Relaxed point defects in RbKSnO3 (C2/c)

Each is one defect in a periodic cell, named by the atoms that it adds and removes. Nearby atoms may have rearranged, and its site needn't be the most stable one. Unless it was free, the lattice is the bulk crystal's, which may come from another functional.

Sn in place of one Rb atom (K12O36Rb11Sn13, charge +3), loosely relaxed in r2SCAN:
72
Lattice="1.9941 0 -11.3452 -8.4836 -6.2539 -5.5901 -8.4836 6.2539 -5.5901" pbc="T T T"
O -9.831 2.583 -18.511
Rb -9.372 -3.171 -18.396
K -12.656 -1.113 -18.411
Sn -9.525 0.662 -18.447
O -8.251 -0.048 -17.065
O -14.664 -0.024 -16.921
O -10.855 0.025 -16.905
O -8.519 -2.537 -15.735
Sn -9.495 -0.718 -15.578
Sn -6.718 -3.516 -15.493
K -6.742 1.246 -15.517
Rb -9.922 3.162 -15.522
O -6.699 3.692 -15.48
Sn -6.748 5.602 -15.531
K -12.798 1.036 -15.356
O -4.926 -2.522 -15.292
O -5.825 -5.422 -14.453
O -11.036 -0.943 -14.156
O -2.623 0.06 -14.129
O -8.79 0.504 -14.133
O -5.226 -0.034 -13.965
O -15.224 0.775 -14.003
O -7.449 -3.613 -13.491
Sn -7.295 -5.462 -12.777
K -13.62 -1.253 -12.788
Sn -10.364 0.468 -12.751
O -10.602 2.409 -12.793
K -7.153 -1.096 -12.691
Rb -7.347 2.953 -12.715
Rb -4.1 -3.157 -12.629
K -0.838 -1.119 -12.648
Sn -3.955 0.676 -12.581
Rb -10.437 -3.222 -12.513
O -3.648 2.597 -12.507
O -11.942 0.142 -11.392
O -15.772 -0.545 -11.298
O -9.311 -0.444 -11.28
O -3.009 -0.501 -11.203
O -5.493 0.558 -11.134
O 0.764 0.725 -11.085
O -4.793 -2.64 -9.973
K -13.965 1.214 -9.953
Rb -7.733 -2.9 -9.854
Sn -10.879 -0.708 -9.87
Rb -4.709 3.134 -9.873
Sn -4.594 -0.708 -9.817
K -7.735 1.18 -9.835
K -1.507 1.216 -9.763
Rb -10.754 3.133 -9.807
O -7.716 3.988 -9.848
Sn -7.734 5.938 -9.848
O -10.672 -2.638 -9.707
O -12.47 -0.497 -8.492
O -9.981 0.552 -8.547
O -6.161 -0.455 -8.403
O 0.307 -0.533 -8.397
O -3.53 0.15 -8.301
Rb -5.043 -3.219 -7.173
K -8.316 -1.127 -6.983
Rb -8.104 2.953 -6.957
Sn -8.202 -5.487 -6.914
K -1.857 -1.254 -6.908
Sn -5.108 0.47 -6.939
O -4.879 2.412 -6.899
O -8.033 -3.654 -6.148
O -0.262 0.765 -5.688
O -6.686 0.505 -5.56
O -4.428 -0.929 -5.528
K -2.67 1.04 -4.334
Rb -5.543 3.161 -4.161
Sn -5.97 -0.698 -4.106
O -0.806 -0.053 -2.793

Sn in place of one Rb atom (K12O36Rb11Sn13, charge +1), loosely relaxed in r2SCAN:
72
Lattice="1.9941 0 -11.3452 -8.4836 -6.2539 -5.5901 -8.4836 6.2539 -5.5901" pbc="T T T"
O -14.201 0.368 -19.689
Rb -9.464 -3.168 -18.436
K -12.556 -1.099 -18.264
Sn -9.409 0.672 -18.331
O -9.475 2.609 -18.31
O -14.684 -0.283 -16.859
O -8.314 -0.334 -16.947
O -10.87 0.311 -16.822
O -7.654 -5.399 -16.598
O -6.822 3.663 -15.643
O -9.298 -2.658 -15.488
Sn -9.722 -0.683 -15.482
K -6.637 1.089 -15.472
Rb -9.821 3.175 -15.487
Sn -6.737 5.592 -15.505
Sn -7.279 -3.359 -15.441
K -12.933 1.123 -15.37
O -8.805 0.442 -14.071
O -2.494 0.491 -14.11
O -11.245 -0.703 -14.049
O -5.007 -0.46 -14.035
O -15.169 0.528 -14.026
O -7.651 -3.818 -13.387
Rb -3.979 -3.159 -12.775
O -10.542 2.512 -12.786
Sn -7.287 -5.658 -12.732
K -7.156 -1.196 -12.663
K -0.873 -1.077 -12.663
Sn -10.388 0.578 -12.67
Sn -4.033 0.669 -12.671
Rb -7.277 2.993 -12.722
Rb -10.517 -3.222 -12.635
K -13.566 -1.118 -12.647
O -4.008 2.614 -12.649
O -3.081 -0.499 -11.299
O -15.775 -0.446 -11.252
O -9.354 -0.447 -11.257
O -11.924 0.388 -11.238
O -5.594 0.519 -11.239
O -4.884 -2.606 -10.053
O -10.952 -2.587 -9.852
Sn -4.658 -0.683 -9.886
Rb -4.784 3.185 -9.906
O -7.765 3.774 -9.917
Rb -7.817 -2.97 -9.814
Sn -10.908 -0.651 -9.816
K -1.529 1.021 -9.798
K -7.76 1.148 -9.82
K -14.096 1.152 -9.808
Rb -10.914 3.124 -9.822
Sn -7.722 5.713 -9.817
O -3.583 0.317 -8.476
O 0.226 -0.614 -8.44
O -12.429 -0.42 -8.364
O -6.138 -0.43 -8.395
O -9.892 0.454 -8.44
O -8.325 -3.572 -7.105
O -5.091 2.587 -7.111
Sn -8.198 -5.484 -6.985
Rb -5.096 -3.111 -7.042
K -1.906 -1.177 -6.977
Sn -5.075 0.644 -7.024
Rb -8.252 3.068 -7.043
K -8.205 -1.077 -6.873
O -3.999 -0.378 -5.64
O -0.235 0.587 -5.628
O -6.521 0.462 -5.513
Sn -5.484 -0.644 -4.15
K -2.385 1.126 -4.202
Rb -5.532 3.151 -4.215
O -5.253 -2.567 -4.129
O -0.746 -0.362 -2.714

Sn in place of one Rb atom (K12O36Rb11Sn13, charge +2, atomic moments summing to 0.8 μB), loosely relaxed in r2SCAN:
72
Lattice="1.9941 0 -11.3452 -8.4836 -6.2539 -5.5901 -8.4836 6.2539 -5.5901" pbc="T T T"
O -14.181 0.504 -19.815
O -9.889 2.54 -18.552
Sn -9.534 0.637 -18.44
Rb -9.287 -3.118 -18.347
K -12.631 -1.179 -18.346
O -8.306 -0.187 -17.071
O -14.668 -0.183 -16.863
O -10.901 0.142 -16.882
K -6.782 1.211 -15.571
Rb -10.011 3.239 -15.551
O -4.813 -2.445 -15.508
Sn -9.609 -0.662 -15.536
Sn -6.695 5.535 -15.502
Sn -6.733 -3.364 -15.442
O -8.688 -2.475 -15.428
K -12.885 1.045 -15.355
O -6.472 3.631 -15.344
O -2.624 0.231 -14.186
O -11.146 -0.806 -14.097
O -8.867 0.612 -14.149
O -5.214 -0.046 -13.995
O -15.282 0.725 -13.991
O -7.178 -3.611 -13.253
Sn -7.215 -5.548 -12.77
K -0.937 -1.198 -12.825
O -10.638 2.514 -12.757
Rb -4.178 -3.16 -12.667
K -13.584 -1.172 -12.748
K -7.213 -1.023 -12.711
Sn -10.413 0.575 -12.724
Rb -7.396 2.983 -12.719
Rb -10.358 -3.205 -12.623
Sn -3.962 0.696 -12.598
O -3.554 2.582 -12.406
O -3.051 -0.565 -11.279
O -15.694 -0.507 -11.261
O -9.325 -0.364 -11.295
O 0.651 0.197 -11.302
O -11.946 0.255 -11.315
O -5.511 0.558 -11.158
Rb -7.706 -2.997 -9.91
O -4.754 -2.637 -9.917
Sn -10.863 -0.691 -9.867
K -1.423 1.129 -9.912
Rb -4.721 3.165 -9.859
O -10.617 -2.618 -9.758
Sn -4.593 -0.697 -9.843
K -14.019 1.179 -9.845
K -7.725 1.182 -9.813
Rb -10.7 3.126 -9.82
O -7.712 3.892 -9.829
Sn -7.741 5.849 -9.849
O -12.44 -0.567 -8.461
O -9.967 0.546 -8.522
O 0.273 -0.53 -8.426
O -6.133 -0.432 -8.408
O -3.521 0.257 -8.392
Rb -5.113 -3.199 -7.09
K -8.272 -1.126 -7.009
Sn -5.072 0.553 -6.988
Sn -8.297 -5.598 -6.909
K -1.888 -1.164 -6.935
O -4.873 2.494 -6.944
Rb -8.019 3.034 -6.921
O -8.352 -3.705 -6.269
O -0.228 0.705 -5.705
O -4.352 -0.793 -5.58
O -6.662 0.578 -5.604
K -2.597 1.087 -4.34
Sn -5.908 -0.615 -4.158
Rb -5.5 3.188 -4.123
O -0.819 -0.203 -2.858

Sn in place of one K atom (K11O36Rb12Sn13, charge +3), loosely relaxed in r2SCAN:
72
Lattice="1.9941 0 -11.3452 -8.4836 -6.2539 -5.5901 -8.4836 6.2539 -5.5901" pbc="T T T"
O -14.201 0.123 -19.757
O -9.589 2.701 -18.517
Rb -9.42 -3.19 -18.368
Sn -9.34 0.801 -18.401
K -12.447 -1.042 -18.181
O -7.99 0.205 -16.851
O -10.681 0.445 -16.853
O -14.667 -0.489 -16.842
Rb -6.736 -3.405 -15.519
O -9.362 -2.391 -15.541
Sn -9.591 -0.483 -15.459
Sn -6.74 1.155 -15.519
O -6.738 3.165 -15.518
Rb -9.973 3.28 -15.531
Sn -6.74 5.285 -15.519
K -12.985 1.052 -15.411
O -8.382 0.714 -14.286
O -5.487 0.21 -14.184
O -2.797 0.449 -14.183
O -11.06 -0.337 -14.015
O -15.183 0.292 -14.002
K -1.031 -1.044 -12.857
Sn -7.229 -5.796 -12.712
O -7.242 -3.855 -12.747
Rb -4.057 -3.193 -12.666
Rb -10.25 -3.136 -12.705
K -7.217 -1.25 -12.703
O -10.269 2.661 -12.665
K -13.442 -1.078 -12.594
Sn -4.136 0.803 -12.634
Rb -7.302 3.022 -12.571
Sn -10.375 0.762 -12.506
O -3.892 2.703 -12.521
O -3.112 -0.424 -11.364
O -9.352 -0.457 -11.301
O 0.721 0.122 -11.281
O -5.64 0.418 -11.26
O -15.736 -0.776 -11.2
O -11.882 0.517 -11.128
O -10.897 -2.614 -9.863
Sn -4.59 -0.68 -9.899
K -1.357 1.153 -9.924
Rb -4.753 3.287 -9.878
Rb -7.735 -3.277 -9.846
O -4.571 -2.615 -9.828
Sn -10.879 -0.68 -9.792
K -7.735 1.044 -9.844
K -14.112 1.151 -9.767
Rb -10.719 3.283 -9.814
O -7.735 3.593 -9.845
Sn -7.737 5.533 -9.846
O -3.586 0.517 -8.565
O 0.265 -0.778 -8.49
O -6.114 -0.459 -8.387
O -9.831 0.419 -8.43
O -12.357 -0.425 -8.327
Sn -5.092 0.763 -7.186
K -2.029 -1.078 -7.096
Rb -8.173 3.02 -7.117
Sn -8.243 -5.795 -6.978
Rb -5.221 -3.137 -6.986
K -8.253 -1.249 -6.988
O -5.207 2.661 -7.029
O -8.23 -3.854 -6.943
O -4.407 -0.335 -5.675
O -0.29 0.292 -5.689
O -7.089 0.713 -5.402
K -2.484 1.054 -4.276
Sn -5.878 -0.483 -4.232
Rb -5.496 3.28 -4.161
O -6.103 -2.392 -4.146
O -0.804 -0.489 -2.848

Sn in place of one K atom (K11O36Rb12Sn13, charge +1), relaxed in r2SCAN:
72
Lattice="1.9941 0 -11.3452 -8.4836 -6.2539 -5.5901 -8.4836 6.2539 -5.5901" pbc="T T T"
O -14.203 0.342 -19.737
Rb -9.425 -3.219 -18.359
O -9.499 2.634 -18.401
K -12.517 -1.081 -18.253
Sn -9.35 0.709 -18.328
O -14.687 -0.447 -16.871
O -8.169 -0.155 -16.828
O -10.807 0.412 -16.844
Rb -6.738 -3.194 -15.519
O -9.66 -2.546 -15.525
Sn -6.735 1.118 -15.522
Rb -9.896 3.23 -15.497
O -6.73 3.513 -15.516
Sn -6.736 5.497 -15.518
Sn -9.779 -0.619 -15.45
K -13.012 1.082 -15.43
O -5.308 -0.147 -14.211
O -2.671 0.414 -14.193
O -8.724 0.514 -14.113
O -11.274 -0.444 -14.001
O -15.192 0.401 -14.042
K -0.963 -1.084 -12.786
Sn -7.238 -5.666 -12.695
O -7.233 -3.728 -12.699
Rb -10.352 -3.177 -12.666
Rb -4.051 -3.22 -12.675
Sn -4.125 0.711 -12.707
O -10.352 2.62 -12.66
K -7.218 -1.187 -12.648
K -13.498 -1.084 -12.613
Sn -10.335 0.689 -12.609
O -3.98 2.636 -12.636
Rb -7.274 3.087 -12.623
O -3.103 -0.44 -11.371
O -9.352 -0.462 -11.268
O 0.724 0.334 -11.299
O -5.621 0.448 -11.266
O -15.696 -0.536 -11.214
O -11.868 0.485 -11.167
O -4.573 -2.598 -9.862
Sn -4.591 -0.658 -9.891
K -1.408 1.113 -9.913
Rb -4.633 3.215 -9.867
Rb -7.738 -3.16 -9.846
O -10.89 -2.599 -9.826
Sn -10.879 -0.657 -9.8
K -14.059 1.114 -9.775
K -7.734 1.096 -9.845
Rb -10.833 3.212 -9.822
O -7.732 3.644 -9.845
Sn -7.735 5.583 -9.845
O 0.228 -0.542 -8.476
O -3.606 0.49 -8.524
O -6.117 -0.463 -8.421
O -9.849 0.449 -8.425
O -12.366 -0.445 -8.318
K -1.976 -1.084 -7.081
Sn -5.137 0.69 -7.081
Rb -8.197 3.09 -7.069
Sn -8.235 -5.667 -6.996
O -8.25 -3.729 -6.995
Rb -5.12 -3.176 -7.026
K -8.252 -1.189 -7.046
O -5.129 2.621 -7.03
O -4.198 -0.441 -5.688
O -0.281 0.396 -5.651
O -6.753 0.514 -5.575
K -2.457 1.081 -4.258
O -5.811 -2.546 -4.163
Sn -5.692 -0.619 -4.24
Rb -5.566 3.236 -4.192
O -0.783 -0.453 -2.819

Sn in place of one K atom (K11O36Rb12Sn13, charge +2, atomic moments summing to 0.8 μB), loosely relaxed in r2SCAN:
72
Lattice="1.9941 0 -11.3452 -8.4836 -6.2539 -5.5901 -8.4836 6.2539 -5.5901" pbc="T T T"
O -14.204 0.215 -19.751
O -9.615 2.66 -18.496
Rb -9.41 -3.201 -18.367
Sn -9.354 0.756 -18.382
K -12.48 -1.075 -18.22
O -14.678 -0.476 -16.859
O -10.738 0.402 -16.859
O -8.059 0.08 -16.831
Rb -6.736 -3.335 -15.518
O -9.463 -2.463 -15.533
Sn -9.663 -0.547 -15.456
Sn -6.738 1.16 -15.519
Rb -9.962 3.26 -15.526
O -6.737 3.297 -15.517
Sn -6.739 5.366 -15.519
K -12.996 1.063 -15.426
O -5.417 0.081 -14.205
O -2.739 0.405 -14.178
O -8.542 0.635 -14.198
O -11.148 -0.385 -14.013
O -15.183 0.335 -14.019
K -0.997 -1.076 -12.819
Sn -7.236 -5.746 -12.709
O -7.235 -3.805 -12.719
Rb -10.281 -3.156 -12.69
Rb -4.07 -3.201 -12.668
K -7.202 -1.227 -12.683
Sn -4.122 0.756 -12.654
O -10.283 2.656 -12.668
K -13.444 -1.068 -12.6
Sn -10.312 0.738 -12.578
Rb -7.315 3.062 -12.594
O -3.867 2.661 -12.541
O -3.111 -0.448 -11.35
O -9.332 -0.46 -11.299
O 0.725 0.214 -11.286
O -5.628 0.442 -11.253
O -15.71 -0.672 -11.202
O -11.844 0.525 -11.163
O -10.88 -2.601 -9.863
Sn -4.599 -0.662 -9.877
K -1.391 1.141 -9.921
Rb -4.712 3.248 -9.87
Rb -7.734 -3.221 -9.845
O -4.585 -2.602 -9.827
Sn -10.87 -0.661 -9.814
K -14.08 1.141 -9.768
K -7.734 1.071 -9.844
Rb -10.759 3.246 -9.821
O -7.735 3.616 -9.846
Sn -7.736 5.556 -9.846
O 0.24 -0.673 -8.488
O -3.628 0.526 -8.528
O -6.136 -0.462 -8.39
O -9.842 0.444 -8.438
O -12.358 -0.451 -8.34
K -2.027 -1.067 -7.091
Sn -5.157 0.738 -7.111
Rb -8.16 3.063 -7.096
Sn -8.234 -5.745 -6.981
O -8.236 -3.805 -6.971
Rb -5.19 -3.157 -7
K -8.269 -1.227 -7.009
O -5.195 2.655 -7.025
O -4.321 -0.384 -5.675
O -0.289 0.336 -5.672
O -6.93 0.633 -5.493
K -2.474 1.064 -4.263
O -6.001 -2.463 -4.156
Sn -5.807 -0.547 -4.234
Rb -5.509 3.261 -4.167
O -0.791 -0.477 -2.831

One K vacancy (K23O72Rb24Sn24, charge -1), relaxed in r2SCAN:
143
Lattice="-5.3234 -12.5078 -5.6176 -5.3234 12.5078 -5.6176 13.6379 0 -5.7826" pbc="T T T"
Sn 2.742 -0.64 -15.6
O -2.562 0.42 -14.169
O 3.766 0.454 -14.222
O 1.23 -0.434 -14.134
K 2.232 5.203 -12.871
Sn 5.391 -5.62 -12.789
O 5.367 -3.678 -12.832
K 5.417 -1.117 -12.773
Sn 2.248 0.676 -12.766
O 2.245 2.618 -12.768
Rb 5.401 3.083 -12.8
Sn 5.417 6.886 -12.793
O -0.929 -3.651 -12.73
Rb 2.272 -3.174 -12.75
K -0.902 -1.104 -12.721
Sn -4.077 0.627 -12.709
Rb -0.91 3.079 -12.73
O 6.368 -6.782 -11.458
O 0.098 -6.696 -11.364
O 3.256 -0.437 -11.394
O 7.048 0.486 -11.364
O 0.087 5.799 -11.375
O 6.433 5.801 -11.4
O 3.876 -5.802 -11.324
O -3.063 -0.471 -11.327
O -9.383 -0.433 -11.283
O 0.734 0.469 -11.298
O 3.887 6.684 -11.335
O -5.592 0.419 -11.248
Rb 8.066 -9.257 -9.982
Sn 4.921 -6.908 -9.957
O 8.066 -2.547 -9.982
Sn 8.065 -0.614 -9.982
K 4.894 1.116 -9.969
Rb 8.066 3.187 -9.982
Sn 4.907 5.6 -9.953
K 1.737 7.355 -9.955
K 8.066 7.383 -9.981
Rb 4.874 9.439 -9.961
O 8.066 9.929 -9.982
K 4.908 -11.398 -9.946
Rb 1.765 -9.324 -9.917
O 4.907 -8.854 -9.925
Sn -1.413 -6.915 -9.899
K 1.755 -5.135 -9.916
Rb 5.124 -3.193 -9.947
Rb -1.424 -3.073 -9.89
O -4.587 -2.614 -9.856
O 1.719 -2.586 -9.942
Sn -4.581 -0.675 -9.856
Sn 1.744 -0.648 -9.927
K -7.736 1.109 -9.851
K -1.419 1.1 -9.899
Rb -4.594 3.184 -9.883
Rb 1.753 3.213 -9.946
O -7.735 3.652 -9.874
O -1.412 3.652 -9.891
O 4.911 3.66 -9.937
Sn -1.417 5.593 -9.901
O 1.756 9.894 -9.947
K -4.566 -5.154 -9.845
Rb -7.703 -3.069 -9.838
O 5.881 -5.773 -8.587
O 2.76 0.459 -8.555
O 9.082 0.486 -8.601
O 9.698 5.8 -8.564
O 5.916 6.715 -8.581
O 9.764 -6.786 -8.506
O 3.371 -6.734 -8.5
O -6.718 -5.822 -8.465
O -0.384 -5.826 -8.527
O 0.228 -0.443 -8.458
O 6.541 -0.394 -8.531
O -3.557 0.445 -8.501
O 3.388 5.815 -8.493
O -6.706 6.704 -8.475
O -0.399 6.705 -8.533
O -2.917 -6.711 -8.424
O -6.101 -0.429 -8.412
O -2.928 5.809 -8.435
Rb 7.638 -3.45 -7.36
K 10.713 -1.118 -7.192
Rb 10.73 3.083 -7.164
O 1.246 -9.939 -7.092
Rb -1.921 -9.43 -7.069
K 1.246 -7.389 -7.091
Sn 4.377 -5.611 -7.134
O -1.857 -3.67 -7.066
O 4.344 -3.669 -7.118
O 10.763 -3.679 -7.133
Rb 1.246 -3.166 -7.091
K 4.421 -1.126 -7.143
Sn 1.247 0.666 -7.091
Sn 7.567 0.668 -7.139
O -5.067 2.61 -7.054
O 1.246 2.607 -7.09
O 7.559 2.611 -7.128
Rb -1.919 3.067 -7.066
Rb 4.413 3.068 -7.116
K 1.246 5.157 -7.092
K 7.559 5.16 -7.149
Sn -1.911 6.918 -7.065
Sn 4.403 6.918 -7.117
O -1.905 8.857 -7.07
Rb 1.245 9.323 -7.092
K -1.928 11.403 -7.079
O -5.078 -9.891 -7.032
Sn -1.885 -5.611 -7.047
K -1.928 -1.126 -7.039
Sn -5.075 0.667 -7.043
K -5.066 5.159 -7.032
Rb -5.103 9.333 -7.049
K -5.064 -7.305 -6.929
Rb -5.143 -3.451 -6.822
O 8.596 -0.426 -5.769
O -0.877 -6.733 -5.682
O 2.876 -5.828 -5.656
O -4.048 -0.394 -5.651
O 2.266 -0.443 -5.724
O 6.05 0.445 -5.682
O 12.364 0.451 -5.743
O -0.894 5.816 -5.69
O -3.388 -5.775 -5.594
O -0.267 0.458 -5.627
O -3.423 6.714 -5.601
O 2.891 6.703 -5.65
K 0.739 -5.136 -4.265
Rb 3.916 -3.072 -4.294
Sn 7.074 -0.674 -4.327
Sn 0.75 -0.648 -4.255
K 3.913 1.1 -4.282
O 3.907 3.652 -4.292
Sn -2.427 -6.91 -4.224
Rb -2.631 -3.194 -4.235
O 0.776 -2.586 -4.24
K -2.4 1.115 -4.211
Rb 0.741 3.212 -4.236
O -2.415 3.66 -4.244
Sn -2.413 5.6 -4.228
O 5.556 -0.472 -2.855
O 1.759 0.47 -2.884
O -0.762 -0.439 -2.788
Sn 0.245 0.675 -1.415
